Relaxed crystal structures

ZrAuAl (P63mc), relaxed in r2SCAN:
{"group": "P6_3mc", "cell": {"a": 4.405, "c": 6.7}, "sites": [["Zr", "2a", 0, 0, 0], ["Au", "2b", "1/3", "2/3", 0.1871], ["Al", "2b", "1/3", "2/3", 0.7705]]}

ZrNbP (Pnma), relaxed in r2SCAN:
{"group": "Pnma", "cell": {"a": 6.893, "b": 3.577, "c": 8.32}, "sites": [["Zr", "4c", 0.0357, 0.25, 0.1687], ["Nb", "4c", 0.1383, 0.25, 0.5597], ["P", "4c", 0.2605, 0.25, 0.858]]}

NdZrSb (I4/mmm), relaxed in r2SCAN:
{"group": "I4/mmm", "cell": {"a": 4.342, "c": 17.199}, "sites": [["Nd", "4e", 0, 0, 0.1777], ["Zr", "4c", 0, 0.5, 0], ["Sb", "4e", 0, 0, 0.3739]]}

NdSb (Fm-3m), relaxed in r2SCAN:
{"group": "Fm-3m", "cell": {"a": 6.401}, "sites": [["Nd", "4a", 0, 0, 0], ["Sb", "4b", 0.5, 0.5, 0.5]]}

NdTe (Fm-3m), relaxed in r2SCAN:
{"group": "Fm-3m", "cell": {"a": 6.359}, "sites": [["Nd", "4a", 0, 0, 0], ["Te", "4b", 0.5, 0.5, 0.5]]}

NdZrSb (I4/mmm), relaxed in PBEsol:
{"group": "I4/mmm", "cell": {"a": 4.293, "c": 16.853}, "sites": [["Nd", "4e", 0, 0, 0.1773], ["Zr", "4c", 0, 0.5, 0], ["Sb", "4e", 0, 0, 0.3721]]}

PaZrCo (Fddd), relaxed in r2SCAN:
{"group": "Fddd", "origin": 2, "cell": {"a": 5.524, "b": 9.393, "c": 17.548}, "sites": [["Pa", "16f", 0.125, 0.2935, 0.125], ["Zr", "16g", 0.125, 0.125, 0.5421], ["Co", "16g", 0.125, 0.125, 0.0012]]}

PaZrCo (P4/mbm), relaxed in r2SCAN:
{"group": "P4/mbm", "cell": {"a": 6.523, "c": 5.332}, "sites": [["Pa", "4g", 0.1654, 0.6654, 0], ["Zr", "4h", 0.336, 0.836, 0.5], ["Co", "4e", 0, 0, 0.2412]]}

ZrTiIr (Pnma), relaxed in r2SCAN:
{"group": "Pnma", "cell": {"a": 6.536, "b": 4.317, "c": 7.812}, "sites": [["Zr", "4c", 0.0099, 0.25, 0.1814], ["Ti", "4c", 0.1473, 0.25, 0.5775], ["Ir", "4c", 0.2602, 0.25, 0.91]]}
